Relaxed structures from a DFT study of an adlayer of atomic N on Si-terminated HfSi(210) (axes b < c < a)

They can include metastable forms and reference structures, such as a clean host or a free molecule. Learned potentials proposed many of the starting structures, and made any amorphous part.

A slab (Hf24NSi24), relaxed in rev-vdW-DF2 with the first 20 atoms held:
49
Lattice="11.48 0 0 -4.7718 9.3161 0 0 0 20" pbc="T T F"
Si 0.788 1.233 6
Si 4.815 4.577 6
Si -1.598 5.891 6
Si 2.429 9.235 6
Hf 9.566 1.217 6.156
Hf 3.223 2.393 6.156
Hf 7.18 5.875 6.156
Hf 0.837 7.051 6.156
Hf 6.514 2.595 6.669
Hf 0.172 3.771 6.669
Hf 4.129 7.253 6.669
Hf -2.214 8.428 6.669
Si 4.923 0.411 6.825
Si 8.95 3.754 6.825
Si 2.537 5.069 6.825
Si 6.564 8.412 6.825
Si 2.329 3.303 8.543
Si 7.395 4.618 8.543
Si -0.057 7.961 8.543
Si 5.009 9.276 8.543
Hf 4.684 4.625 8.743
Hf 0.749 1.106 8.752
Hf -1.653 5.774 8.757
Hf 2.299 9.276 8.757
Hf 4.039 1.329 9.241
Hf 9.172 2.491 9.24
Hf 1.637 6.001 9.246
Si 0.073 3.766 9.334
Hf 6.79 7.148 9.25
Si 6.447 2.534 9.356
Si 4.061 7.187 9.356
Si -2.308 8.419 9.368
Si -0.235 2.094 11.222
Hf 7.392 4.554 11.181
Hf -0.135 7.97 11.166
Hf 4.966 9.177 11.185
Hf 2.242 3.27 11.301
Si 4.997 3.344 11.281
Si -2.533 6.742 11.372
Si 2.563 7.974 11.372
Hf 6.771 1.245 11.631
Hf -0.784 4.753 11.616
Hf 4.366 5.899 11.621
Hf 1.614 0.141 11.704
Si 4.148 1.143 12.133
Si 9.03 2.567 12.062
Si 1.612 5.846 12.068
Si 6.645 7.208 12.081
N 2.556 1.702 12.663

A slab (Hf24NSi24), relaxed in rev-vdW-DF2 with the first 20 atoms held:
49
Lattice="11.48 0 0 -4.7718 9.3161 0 0 0 20" pbc="T T F"
Si 0.788 1.233 6
Si 4.815 4.577 6
Si -1.598 5.891 6
Si 2.429 9.235 6
Hf 9.566 1.217 6.156
Hf 3.223 2.393 6.156
Hf 7.18 5.875 6.156
Hf 0.837 7.051 6.156
Hf 6.514 2.595 6.669
Hf 0.172 3.771 6.669
Hf 4.129 7.253 6.669
Hf -2.214 8.428 6.669
Si 4.923 0.411 6.825
Si 8.95 3.754 6.825
Si 2.537 5.069 6.825
Si 6.564 8.412 6.825
Si 2.329 3.303 8.543
Si 7.395 4.618 8.543
Si -0.057 7.961 8.543
Si 5.009 9.276 8.543
Hf 2.297 9.273 8.746
Hf 0.744 1.112 8.765
Hf 4.679 4.613 8.758
Hf -1.648 5.763 8.753
Hf 4.026 1.342 9.229
Hf 1.645 5.998 9.211
Hf 6.798 7.146 9.25
Hf 9.175 2.486 9.256
Si 0.074 3.764 9.348
Si 4.08 7.177 9.342
Si 6.458 2.531 9.367
Si -2.306 8.42 9.35
Hf 2.244 3.373 11.185
Hf 7.389 4.543 11.191
Si 2.632 7.932 11.21
Hf 5.028 9.189 11.184
Si 4.967 3.363 11.303
Si -2.516 6.753 11.347
Hf -0.12 8.087 11.282
Si -0.143 2.106 11.356
Hf 1.538 0.086 11.603
Hf -0.775 4.759 11.629
Hf 4.363 5.905 11.636
Hf 6.734 1.225 11.701
Si 1.627 5.865 12.044
Si 3.852 1.327 12.109
Si 9.065 2.563 12.074
Si 6.657 7.189 12.069
N 5.177 0.283 12.657

A slab (Hf24NSi24), relaxed in rev-vdW-DF2 with the first 20 atoms held:
49
Lattice="11.48 0 0 -4.7718 9.3161 0 0 0 20" pbc="T T F"
Si 0.788 1.233 6
Si 4.815 4.577 6
Si -1.598 5.891 6
Si 2.429 9.235 6
Hf 9.566 1.217 6.156
Hf 3.223 2.393 6.156
Hf 7.18 5.875 6.156
Hf 0.837 7.051 6.156
Hf 6.514 2.595 6.669
Hf 0.172 3.771 6.669
Hf 4.129 7.253 6.669
Hf -2.214 8.428 6.669
Si 4.923 0.411 6.825
Si 8.95 3.754 6.825
Si 2.537 5.069 6.825
Si 6.564 8.412 6.825
Si 2.329 3.303 8.543
Si 7.395 4.618 8.543
Si -0.057 7.961 8.543
Si 5.009 9.276 8.543
Hf 2.3 9.247 8.746
Hf 0.738 1.109 8.752
Hf 4.693 4.591 8.775
Hf -1.654 5.775 8.751
Hf 9.198 2.478 9.248
Hf 1.636 5.995 9.235
Hf 6.794 7.15 9.249
Hf 4.038 1.358 9.274
Si 6.476 2.507 9.328
Si 0.075 3.771 9.342
Si -2.309 8.425 9.347
Si 4.083 7.165 9.374
Hf 7.415 4.507 11.172
Hf -0.154 7.969 11.151
Hf 4.991 9.195 11.187
Hf 2.275 3.37 11.294
Si -0.142 2.079 11.373
Si 5.038 3.266 11.39
Si -2.542 6.732 11.367
Si 2.569 7.988 11.359
Hf 1.615 0.089 11.627
Hf 6.753 1.235 11.612
Hf -0.805 4.745 11.607
Hf 4.349 5.867 11.741
Si 1.484 5.975 12.013
Si 4.044 1.076 12.059
Si 9.058 2.516 12.071
Si 6.683 7.218 12.076
N 3.813 4.06 12.464

A slab (Hf24N4Si24), relaxed in rev-vdW-DF2 with the first 20 atoms held:
52
Lattice="11.48 0 0 -4.7718 9.3161 0 0 0 20" pbc="T T F"
Si 0.788 1.233 6
Si 4.815 4.577 6
Si -1.598 5.891 6
Si 2.429 9.235 6
Hf 9.566 1.217 6.156
Hf 3.223 2.393 6.156
Hf 7.18 5.875 6.156
Hf 0.837 7.051 6.156
Hf 6.514 2.595 6.669
Hf 0.172 3.771 6.669
Hf 4.129 7.253 6.669
Hf -2.214 8.428 6.669
Si 4.923 0.411 6.825
Si 8.95 3.754 6.825
Si 2.537 5.069 6.825
Si 6.564 8.412 6.825
Si 2.329 3.303 8.543
Si 7.395 4.618 8.543
Si -0.057 7.961 8.543
Si 5.009 9.276 8.543
Hf 4.694 4.612 8.72
Hf 2.308 9.27 8.72
Hf 0.723 1.11 8.753
Hf -1.663 5.768 8.753
Hf 4.055 1.343 9.241
Hf 9.177 2.501 9.236
Hf 1.669 6.001 9.241
Hf 6.792 7.159 9.236
Si 6.473 2.504 9.324
Si 0.077 3.809 9.348
Si 4.088 7.162 9.324
Si -2.309 8.467 9.348
Si -0.049 2.208 11.166
Si 5.006 3.232 11.192
Hf 2.324 3.399 11.182
Si -2.435 6.866 11.166
Si 2.62 7.89 11.192
Hf -0.062 8.057 11.182
Hf 7.465 4.517 11.425
Hf 5.08 9.175 11.425
Hf 6.869 1.211 11.646
Hf 4.483 5.869 11.647
Hf 1.649 0.191 11.702
Hf -0.737 4.849 11.702
Si 4.081 1.217 12.099
Si 9.197 2.508 12.051
Si 1.695 5.875 12.099
Si 6.811 7.166 12.051
N 8.645 1.015 12.707
N 9.113 4.098 12.701
N 6.259 5.673 12.707
N 6.727 8.756 12.701

A slab (Hf24N4Si24), relaxed in rev-vdW-DF2 with the first 20 atoms held:
52
Lattice="11.48 0 0 -4.7718 9.3161 0 0 0 20" pbc="T T F"
Si 0.788 1.233 6
Si 4.815 4.577 6
Si -1.598 5.891 6
Si 2.429 9.235 6
Hf 9.566 1.217 6.156
Hf 3.223 2.393 6.156
Hf 7.18 5.875 6.156
Hf 0.837 7.051 6.156
Hf 6.514 2.595 6.669
Hf 0.172 3.771 6.669
Hf 4.129 7.253 6.669
Hf -2.214 8.428 6.669
Si 4.923 0.411 6.825
Si 8.95 3.754 6.825
Si 2.537 5.069 6.825
Si 6.564 8.412 6.825
Si 2.329 3.303 8.543
Si 7.395 4.618 8.543
Si -0.057 7.961 8.543
Si 5.009 9.276 8.543
Hf 0.755 1.107 8.732
Hf 4.683 4.611 8.726
Hf -1.651 5.78 8.729
Hf 2.302 9.256 8.742
Hf 4.027 1.33 9.229
Hf 9.187 2.506 9.239
Hf 1.655 5.996 9.216
Hf 6.804 7.149 9.231
Si 0.067 3.798 9.31
Si 4.093 7.154 9.344
Si 6.481 2.49 9.368
Si -2.317 8.428 9.367
Si -0.194 2.175 11.109
Si 4.981 3.305 11.128
Si 2.632 7.861 11.143
Hf 2.213 3.355 11.297
Hf 7.351 4.624 11.287
Si -2.464 6.814 11.286
Hf -0.079 8.082 11.255
Hf 4.968 9.235 11.271
Hf -0.74 4.805 11.616
Hf 1.572 0.22 11.704
Hf 4.438 5.892 11.713
Hf 6.852 1.232 11.819
Si 4.026 1.285 12.001
Si 1.63 5.873 12.098
Si 6.737 7.351 12.128
Si 9.131 2.779 12.175
N 8.731 1.115 12.636
N 5.242 0.257 12.667
N 2.517 1.762 12.677
N 6.256 5.749 12.683

A slab (Hf24N4Si24), relaxed in rev-vdW-DF2 with the first 20 atoms held:
52
Lattice="11.48 0 0 -4.7718 9.3161 0 0 0 20" pbc="T T F"
Si 0.788 1.233 6
Si 4.815 4.577 6
Si -1.598 5.891 6
Si 2.429 9.235 6
Hf 9.566 1.217 6.156
Hf 3.223 2.393 6.156
Hf 7.18 5.875 6.156
Hf 0.837 7.051 6.156
Hf 6.514 2.595 6.669
Hf 0.172 3.771 6.669
Hf 4.129 7.253 6.669
Hf -2.214 8.428 6.669
Si 4.923 0.411 6.825
Si 8.95 3.754 6.825
Si 2.537 5.069 6.825
Si 6.564 8.412 6.825
Si 2.329 3.303 8.543
Si 7.395 4.618 8.543
Si -0.057 7.961 8.543
Si 5.009 9.276 8.543
Hf 0.753 1.101 8.715
Hf 4.682 4.592 8.746
Hf -1.643 5.781 8.736
Hf 2.301 9.284 8.739
Hf 4.014 1.334 9.233
Hf 9.178 2.509 9.228
Hf 1.663 5.99 9.219
Hf 6.813 7.148 9.24
Si 0.073 3.795 9.322
Si 4.1 7.151 9.314
Si -2.321 8.432 9.338
Si 6.463 2.503 9.397
Si -0.19 2.165 11.094
Si 2.655 7.878 11.075
Hf 7.394 4.567 11.173
Si -2.581 6.787 11.231
Hf 2.253 3.304 11.271
Si 5.025 3.382 11.277
Hf 5 9.215 11.303
Hf -0.1 7.999 11.432
Hf 4.427 5.92 11.627
Hf 1.571 0.177 11.667
Hf -0.697 4.84 11.694
Hf 6.868 1.211 11.817
Si 4.011 1.293 12.021
Si 9.148 2.745 12.13
Si 6.684 7.209 12.099
Si 1.825 5.8 12.176
N 8.737 1.099 12.648
N 5.24 0.281 12.678
N 2.486 1.737 12.684
N 0.234 6.362 12.688

A slab (Hf24N4Si24), relaxed in rev-vdW-DF2 with the first 20 atoms held:
52
Lattice="11.48 0 0 -4.7718 9.3161 0 0 0 20" pbc="T T F"
Si 0.788 1.233 6
Si 4.815 4.577 6
Si -1.598 5.891 6
Si 2.429 9.235 6
Hf 9.566 1.217 6.156
Hf 3.223 2.393 6.156
Hf 7.18 5.875 6.156
Hf 0.837 7.051 6.156
Hf 6.514 2.595 6.669
Hf 0.172 3.771 6.669
Hf 4.129 7.253 6.669
Hf -2.214 8.428 6.669
Si 4.923 0.411 6.825
Si 8.95 3.754 6.825
Si 2.537 5.069 6.825
Si 6.564 8.412 6.825
Si 2.329 3.303 8.543
Si 7.395 4.618 8.543
Si -0.057 7.961 8.543
Si 5.009 9.276 8.543
Hf 0.745 1.112 8.728
Hf 4.691 4.623 8.722
Hf -1.641 5.77 8.728
Hf 2.306 9.281 8.722
Hf 4.035 1.341 9.22
Hf 9.185 2.491 9.226
Hf 1.649 5.999 9.22
Hf 6.799 7.149 9.226
Si 6.46 2.511 9.352
Si 0.065 3.784 9.351
Si 4.074 7.169 9.352
Si -2.321 8.442 9.351
Si 4.98 3.26 11.15
Si -0.185 2.145 11.157
Si -2.571 6.803 11.157
Si 2.594 7.918 11.15
Hf 2.261 3.246 11.277
Hf 7.306 4.604 11.277
Hf -0.125 7.904 11.277
Hf 4.92 9.262 11.277
Hf 1.641 0.183 11.719
Hf 6.843 1.233 11.711
Hf -0.745 4.841 11.719
Hf 4.457 5.891 11.711
Si 4.18 1.12 12.15
Si 9.09 2.74 12.154
Si 1.794 5.778 12.15
Si 6.704 7.398 12.154
N 8.654 1.113 12.679
N 2.607 1.722 12.68
N 6.268 5.771 12.679
N 0.221 6.38 12.68

A slab (Hf24N6Si24), relaxed in rev-vdW-DF2 with the first 20 atoms held:
54
Lattice="11.48 0 0 -4.7718 9.3161 0 0 0 20" pbc="T T F"
Si 0.788 1.233 6
Si 4.815 4.577 6
Si -1.598 5.891 6
Si 2.429 9.235 6
Hf 9.566 1.217 6.156
Hf 3.223 2.393 6.156
Hf 7.18 5.875 6.156
Hf 0.837 7.051 6.156
Hf 6.514 2.595 6.669
Hf 0.172 3.771 6.669
Hf 4.129 7.253 6.669
Hf -2.214 8.428 6.669
Si 4.923 0.411 6.825
Si 8.95 3.754 6.825
Si 2.537 5.069 6.825
Si 6.564 8.412 6.825
Si 2.329 3.303 8.543
Si 7.395 4.618 8.543
Si -0.057 7.961 8.543
Si 5.009 9.276 8.543
Hf 0.735 1.111 8.725
Hf 4.688 4.612 8.697
Hf -1.674 5.784 8.73
Hf 2.303 9.247 8.725
Hf 4.048 1.339 9.233
Hf 9.188 2.507 9.242
Hf 1.67 6.005 9.225
Hf 6.791 7.15 9.221
Si 6.502 2.471 9.333
Si 0.069 3.848 9.31
Si 4.107 7.138 9.312
Si -2.327 8.48 9.365
Si -0.12 2.221 11.04
Si 5.071 3.299 11.084
Si 2.692 7.861 11.118
Si -2.399 6.897 11.181
Hf 2.289 3.425 11.295
Hf -0.016 8.141 11.274
Hf 7.531 4.529 11.41
Hf 5.107 9.161 11.413
Hf -0.703 4.874 11.686
Hf 4.512 5.867 11.667
Hf 1.625 0.289 11.791
Hf 6.923 1.175 11.771
Si 4.101 1.346 12.015
Si 6.845 7.157 12.044
Si 9.233 2.55 12.065
Si 1.707 5.926 12.109
N 5.297 0.299 12.683
N 8.737 1.034 12.71
N 2.599 1.868 12.679
N 9.175 4.135 12.723
N 6.292 5.668 12.7
N 6.713 8.74 12.698

A slab (Hf24N6Si24), relaxed in rev-vdW-DF2 with the first 20 atoms held:
54
Lattice="11.48 0 0 -4.7718 9.3161 0 0 0 20" pbc="T T F"
Si 0.788 1.233 6
Si 4.815 4.577 6
Si -1.598 5.891 6
Si 2.429 9.235 6
Hf 9.566 1.217 6.156
Hf 3.223 2.393 6.156
Hf 7.18 5.875 6.156
Hf 0.837 7.051 6.156
Hf 6.514 2.595 6.669
Hf 0.172 3.771 6.669
Hf 4.129 7.253 6.669
Hf -2.214 8.428 6.669
Si 4.923 0.411 6.825
Si 8.95 3.754 6.825
Si 2.537 5.069 6.825
Si 6.564 8.412 6.825
Si 2.329 3.303 8.543
Si 7.395 4.618 8.543
Si -0.057 7.961 8.543
Si 5.009 9.276 8.543
Hf 0.734 1.113 8.72
Hf 4.692 4.601 8.712
Hf -1.652 5.778 8.72
Hf 2.305 9.255 8.718
Hf 4.025 1.332 9.235
Hf 9.19 2.51 9.215
Hf 1.668 5.993 9.216
Hf 6.803 7.14 9.228
Si 6.494 2.471 9.342
Si 0.068 3.828 9.316
Si 4.104 7.133 9.324
Si -2.339 8.467 9.35
Si -0.181 2.234 11.053
Si 5.015 3.285 11.083
Si -2.489 6.804 11.146
Si 2.697 7.886 11.089
Hf 2.257 3.362 11.262
Hf 7.379 4.542 11.254
Hf -0.049 8.042 11.435
Hf 5.075 9.231 11.429
Hf -0.683 4.872 11.726
Hf 4.477 5.838 11.701
Hf 1.597 0.25 11.779
Hf 6.904 1.231 11.788
Si 4.068 1.304 12.029
Si 6.786 7.165 12.043
Si 9.182 2.753 12.168
Si 1.829 5.855 12.171
N 5.305 0.322 12.708
N 8.73 1.129 12.688
N 2.561 1.834 12.674
N 6.28 5.659 12.693
N 0.243 6.399 12.71
N 6.68 8.741 12.711

A slab (Hf24N6Si24), relaxed in rev-vdW-DF2 with the first 20 atoms held:
54
Lattice="11.48 0 0 -4.7718 9.3161 0 0 0 20" pbc="T T F"
Si 0.788 1.233 6
Si 4.815 4.577 6
Si -1.598 5.891 6
Si 2.429 9.235 6
Hf 9.566 1.217 6.156
Hf 3.223 2.393 6.156
Hf 7.18 5.875 6.156
Hf 0.837 7.051 6.156
Hf 6.514 2.595 6.669
Hf 0.172 3.771 6.669
Hf 4.129 7.253 6.669
Hf -2.214 8.428 6.669
Si 4.923 0.411 6.825
Si 8.95 3.754 6.825
Si 2.537 5.069 6.825
Si 6.564 8.412 6.825
Si 2.329 3.303 8.543
Si 7.395 4.618 8.543
Si -0.057 7.961 8.543
Si 5.009 9.276 8.543
Hf 0.722 1.117 8.727
Hf 4.694 4.613 8.702
Hf -1.663 5.775 8.727
Hf 2.308 9.271 8.702
Hf 4.054 1.348 9.221
Hf 9.178 2.492 9.222
Hf 1.669 6.006 9.221
Hf 6.792 7.151 9.222
Si 6.479 2.49 9.318
Si 4.093 7.149 9.318
Si 0.059 3.838 9.358
Si -2.327 8.497 9.358
Si -0.128 2.193 11.076
Si 5.051 3.241 11.103
Si -2.514 6.851 11.075
Si 2.665 7.9 11.104
Hf 2.312 3.322 11.284
Hf -0.073 7.98 11.284
Hf 7.466 4.505 11.418
Hf 5.08 9.162 11.417
Hf 6.884 1.184 11.668
Hf 4.498 5.842 11.668
Hf 1.671 0.236 11.819
Hf -0.714 4.895 11.82
Si 9.18 2.51 12.041
Si 6.793 7.169 12.04
Si 4.236 1.188 12.144
Si 1.85 5.845 12.144
N 8.651 1.016 12.701
N 2.669 1.815 12.675
N 9.095 4.087 12.708
N 6.266 5.674 12.701
N 0.284 6.474 12.675
N 6.709 8.746 12.707

A slab (Hf24N6Si24), relaxed in rev-vdW-DF2 with the first 20 atoms held:
54
Lattice="11.48 0 0 -4.7718 9.3161 0 0 0 20" pbc="T T F"
Si 0.788 1.233 6
Si 4.815 4.577 6
Si -1.598 5.891 6
Si 2.429 9.235 6
Hf 9.566 1.217 6.156
Hf 3.223 2.393 6.156
Hf 7.18 5.875 6.156
Hf 0.837 7.051 6.156
Hf 6.514 2.595 6.669
Hf 0.172 3.771 6.669
Hf 4.129 7.253 6.669
Hf -2.214 8.428 6.669
Si 4.923 0.411 6.825
Si 8.95 3.754 6.825
Si 2.537 5.069 6.825
Si 6.564 8.412 6.825
Si 2.329 3.303 8.543
Si 7.395 4.618 8.543
Si -0.057 7.961 8.543
Si 5.009 9.276 8.543
Hf 0.727 1.121 8.719
Hf 4.692 4.577 8.74
Hf -1.638 5.755 8.705
Hf 2.297 9.25 8.718
Hf 4.035 1.342 9.214
Hf 9.196 2.51 9.213
Hf 1.66 5.997 9.216
Hf 6.816 7.155 9.248
Si 0.074 3.808 9.328
Si 4.123 7.119 9.349
Si -2.314 8.48 9.308
Si 6.509 2.464 9.355
Si 5.061 3.21 11.107
Si -2.481 6.834 11.076
Si 2.719 7.945 11.095
Si -0.048 2.263 11.15
Hf 2.369 3.479 11.257
Hf 7.431 4.517 11.258
Hf 5.158 9.246 11.44
Hf -0.099 8.148 11.478
Hf 1.623 0.213 11.638
Hf -0.733 4.915 11.697
Hf 6.934 1.228 11.808
Hf 4.538 5.824 11.796
Si 1.707 6 12.024
Si 9.247 2.724 12.136
Si 6.859 7.186 12.057
Si 3.904 1.371 12.206
N 5.289 0.406 12.701
N 8.776 1.123 12.696
N 2.902 4.956 12.681
N 6.387 5.653 12.686
N 0.191 6.433 12.703
N 6.778 8.759 12.734

A slab (Hf24N8Si24), relaxed in rev-vdW-DF2 with the first 20 atoms held:
56
Lattice="11.48 0 0 -4.7718 9.3161 0 0 0 20" pbc="T T F"
Si 0.788 1.233 6
Si 4.815 4.577 6
Si -1.598 5.891 6
Si 2.429 9.235 6
Hf 9.566 1.217 6.156
Hf 3.223 2.393 6.156
Hf 7.18 5.875 6.156
Hf 0.837 7.051 6.156
Hf 6.514 2.595 6.669
Hf 0.172 3.771 6.669
Hf 4.129 7.253 6.669
Hf -2.214 8.428 6.669
Si 4.923 0.411 6.825
Si 8.95 3.754 6.825
Si 2.537 5.069 6.825
Si 6.564 8.412 6.825
Si 2.329 3.303 8.543
Si 7.395 4.618 8.543
Si -0.057 7.961 8.543
Si 5.009 9.276 8.543
Hf 0.724 1.12 8.696
Hf 4.686 4.591 8.696
Hf -1.662 5.778 8.695
Hf 2.3 9.249 8.696
Hf 4.048 1.341 9.227
Hf 9.194 2.5 9.227
Hf 1.662 5.999 9.227
Hf 6.808 7.158 9.227
Si 6.519 2.45 9.322
Si 0.058 3.86 9.32
Si 4.133 7.108 9.322
Si -2.328 8.518 9.32
Si -0.08 2.248 11.047
Si -2.466 6.907 11.047
Si 5.135 3.277 11.052
Si 2.749 7.935 11.052
Hf 2.35 3.501 11.405
Hf 7.571 4.524 11.411
Hf -0.035 8.159 11.406
Hf 5.186 9.183 11.412
Hf 1.681 0.317 11.762
Hf 6.978 1.182 11.763
Hf -0.705 4.975 11.763
Hf 4.592 5.84 11.763
Si 4.128 1.388 12.064
Si 9.281 2.541 12.062
Si 1.742 6.045 12.063
Si 6.896 7.199 12.062
N 5.352 0.38 12.714
N 8.784 1.033 12.713
N 2.615 1.869 12.713
N 9.176 4.119 12.718
N 2.966 5.037 12.714
N 6.398 5.691 12.712
N 0.23 6.528 12.714
N 6.789 8.777 12.718

A slab (Hf24N8Si24), relaxed in rev-vdW-DF2 with the first 20 atoms held:
56
Lattice="11.48 0 0 -4.7718 9.3161 0 0 0 20" pbc="T T F"
Si 0.788 1.233 6
Si 4.815 4.577 6
Si -1.598 5.891 6
Si 2.429 9.235 6
Hf 9.566 1.217 6.156
Hf 3.223 2.393 6.156
Hf 7.18 5.875 6.156
Hf 0.837 7.051 6.156
Hf 6.514 2.595 6.669
Hf 0.172 3.771 6.669
Hf 4.129 7.253 6.669
Hf -2.214 8.428 6.669
Si 4.923 0.411 6.825
Si 8.95 3.754 6.825
Si 2.537 5.069 6.825
Si 6.564 8.412 6.825
Si 2.329 3.303 8.543
Si 7.395 4.618 8.543
Si -0.057 7.961 8.543
Si 5.009 9.276 8.543
Hf 0.717 1.116 8.701
Hf 4.698 4.559 8.727
Hf -1.653 5.773 8.699
Hf 2.307 9.248 8.694
Hf 9.183 2.494 9.209
Hf 1.663 5.991 9.214
Hf 6.797 7.161 9.211
Hf 4.049 1.355 9.283
Si 6.518 2.452 9.308
Si 0.055 3.843 9.335
Si 4.123 7.097 9.342
Si -2.331 8.496 9.311
Si -0.158 2.193 11.04
Si -2.484 6.856 11.039
Si 2.685 7.896 11.027
Si 5.112 3.228 11.176
Hf 2.293 3.374 11.386
Hf 7.532 4.509 11.38
Hf -0.043 8.035 11.392
Hf 5.108 9.177 11.403
Hf 1.586 0.213 11.728
Hf 6.88 1.147 11.791
Hf -0.71 4.885 11.796
Hf 4.464 5.846 11.816
Si 9.197 2.524 12.047
Si 6.852 7.156 11.996
Si 4.075 1.218 12.072
Si 1.777 6.004 12.215
N 3.995 3.991 12.324
N 5.319 0.242 12.739
N 8.706 1.018 12.702
N 2.563 1.701 12.694
N 9.129 4.098 12.719
N 6.34 5.675 12.668
N 0.175 6.466 12.734
N 6.669 8.711 12.698

A slab (Hf24N10Si24), relaxed in rev-vdW-DF2 with the first 20 atoms held:
58
Lattice="11.48 0 0 -4.7718 9.3161 0 0 0 20" pbc="T T F"
Si 0.788 1.233 6
Si 4.815 4.577 6
Si -1.598 5.891 6
Si 2.429 9.235 6
Hf 9.566 1.217 6.156
Hf 3.223 2.393 6.156
Hf 7.18 5.875 6.156
Hf 0.837 7.051 6.156
Hf 6.514 2.595 6.669
Hf 0.172 3.771 6.669
Hf 4.129 7.253 6.669
Hf -2.214 8.428 6.669
Si 4.923 0.411 6.825
Si 8.95 3.754 6.825
Si 2.537 5.069 6.825
Si 6.564 8.412 6.825
Si 2.329 3.303 8.543
Si 7.395 4.618 8.543
Si -0.057 7.961 8.543
Si 5.009 9.276 8.543
Hf 0.725 1.13 8.732
Hf 4.685 4.575 8.693
Hf -1.659 5.779 8.728
Hf 2.308 9.297 8.678
Hf 1.64 5.996 9.128
Hf 4.042 1.321 9.198
Hf 9.187 2.5 9.236
Hf 6.79 7.159 9.239
Si 6.493 2.472 9.305
Si 0.07 3.849 9.347
Si 4.113 7.098 9.324
Si -2.356 8.496 9.333
Si 2.552 7.875 10.888
Si 5.075 3.207 11.046
Si -0.202 2.045 11.061
Si -2.518 6.863 11.063
Hf 7.497 4.494 11.376
Hf -0.082 8.027 11.355
Hf 2.282 3.378 11.578
Hf 5.023 9.08 11.642
Hf 6.86 1.158 11.717
Hf 4.495 5.777 11.737
Hf 1.586 0.16 11.802
Si 4.099 1.242 11.975
Hf -0.688 4.931 11.965
Si 9.122 2.512 12.062
Si 6.817 7.1 12.073
N 0.361 3.252 12.246
N 3.285 7.493 12.49
N 5.312 0.234 12.657
N 2.631 1.662 12.718
N 9.082 4.086 12.715
N 6.303 5.59 12.695
N 8.604 1.041 12.765
N 2.864 4.903 12.805
N 0.381 6.526 12.806
N 6.698 8.641 12.815
Si 2.041 6.354 12.956

A slab (Hf24N10Si24), relaxed in rev-vdW-DF2 with the first 20 atoms held:
58
Lattice="11.48 0 0 -4.7718 9.3161 0 0 0 20" pbc="T T F"
Si 0.788 1.233 6
Si 4.815 4.577 6
Si -1.598 5.891 6
Si 2.429 9.235 6
Hf 9.566 1.217 6.156
Hf 3.223 2.393 6.156
Hf 7.18 5.875 6.156
Hf 0.837 7.051 6.156
Hf 6.514 2.595 6.669
Hf 0.172 3.771 6.669
Hf 4.129 7.253 6.669
Hf -2.214 8.428 6.669
Si 4.923 0.411 6.825
Si 8.95 3.754 6.825
Si 2.537 5.069 6.825
Si 6.564 8.412 6.825
Si 2.329 3.303 8.543
Si 7.395 4.618 8.543
Si -0.057 7.961 8.543
Si 5.009 9.276 8.543
Hf 0.724 1.128 8.728
Hf 4.687 4.575 8.689
Hf -1.662 5.786 8.728
Hf 2.301 9.234 8.689
Hf 4.044 1.321 9.23
Hf 9.184 2.499 9.229
Hf 1.658 5.979 9.23
Hf 6.798 7.157 9.229
Si 6.514 2.431 9.3
Si 0.044 3.844 9.288
Si 4.129 7.089 9.3
Si -2.342 8.502 9.289
Si -0.166 2.146 10.99
Si 5.143 3.247 11.024
Si -2.551 6.804 10.989
Si 2.756 7.905 11.024
Hf 7.539 4.507 11.43
Hf 5.153 9.166 11.431
Hf 2.322 3.426 11.548
Hf -0.066 8.082 11.551
Hf 6.951 1.14 11.722
Hf 4.566 5.799 11.722
Hf 1.705 0.223 11.914
Hf -0.681 4.879 11.915
Si 4.201 1.385 12.059
Si 9.164 2.502 12.063
Si 1.815 6.042 12.057
Si 6.781 7.16 12.065
N 0.411 3.2 12.278
N -1.977 7.858 12.279
N 5.373 0.338 12.734
N 8.728 0.979 12.716
N 9.097 4.058 12.747
N 2.988 4.996 12.733
N 6.343 5.638 12.717
N 6.711 8.717 12.748
N 2.723 1.771 12.781
N 0.338 6.428 12.781

A slab (Hf24N10Si24), relaxed in rev-vdW-DF2 with the first 20 atoms held:
58
Lattice="11.48 0 0 -4.7718 9.3161 0 0 0 20" pbc="T T F"
Si 0.788 1.233 6
Si 4.815 4.577 6
Si -1.598 5.891 6
Si 2.429 9.235 6
Hf 9.566 1.217 6.156
Hf 3.223 2.393 6.156
Hf 7.18 5.875 6.156
Hf 0.837 7.051 6.156
Hf 6.514 2.595 6.669
Hf 0.172 3.771 6.669
Hf 4.129 7.253 6.669
Hf -2.214 8.428 6.669
Si 4.923 0.411 6.825
Si 8.95 3.754 6.825
Si 2.537 5.069 6.825
Si 6.564 8.412 6.825
Si 2.329 3.303 8.543
Si 7.395 4.618 8.543
Si -0.057 7.961 8.543
Si 5.009 9.276 8.543
Hf 0.731 1.121 8.735
Hf 4.696 4.625 8.687
Hf -1.655 5.779 8.735
Hf 2.31 9.283 8.687
Hf 4.023 1.335 9.117
Hf 1.637 5.993 9.117
Hf 9.175 2.501 9.242
Hf 6.789 7.159 9.242
Si 6.475 2.471 9.333
Si 4.089 7.129 9.333
Si 0.065 3.841 9.384
Si -2.321 8.499 9.384
Si 4.893 3.175 10.924
Si 2.507 7.833 10.924
Si -0.179 2.118 11.095
Si -2.565 6.776 11.095
Hf 2.27 3.28 11.383
Hf -0.116 7.938 11.383
Hf 7.407 4.462 11.473
Hf 5.021 9.12 11.473
Hf 6.784 1.122 11.717
Hf 4.398 5.78 11.717
Hf 1.558 0.193 11.81
Hf -0.828 4.852 11.81
Si 9.136 2.474 12.032
Si 6.75 7.132 12.032
N 5.524 2.723 12.55
N 3.138 7.381 12.55
N 5.124 0.104 12.68
N 8.591 0.989 12.684
N 2.738 4.762 12.68
N 6.206 5.646 12.684
N 2.646 1.694 12.755
N 9.043 4.019 12.762
N 0.26 6.352 12.755
N 6.656 8.677 12.762
Si 4.304 1.544 12.895
Si 1.918 6.202 12.895
